Relaxed crystal structures

BaPtSc2O5 (P4/mbm), relaxed in r2SCAN:
{"group": "P4/mbm", "cell": {"a": 6.216, "c": 5.802}, "sites": [["Ba", "2a", 0, 0, 0], ["Sc", "4h", 0.1753, 0.6753, 0.5], ["Pt", "2d", 0, 0.5, 0], ["O", "2b", 0, 0, 0.5], ["O", "8k", 0.3599, 0.8599, 0.2726]]}

CaPtSc2O5 (Cmcm), relaxed in r2SCAN:
{"group": "Cmcm", "cell": {"a": 3.057, "b": 10.74, "c": 13.905}, "sites": [["Pt", "4a", 0, 0, 0], ["Sc", "8f", 0, 0.2173, 0.123], ["Ca", "4c", 0, 0.4549, 0.25], ["O", "4c", 0, 0.1166, 0.25], ["O", "8f", 0, 0.376, 0.5299], ["O", "8f", 0, 0.1724, 0.6561]]}
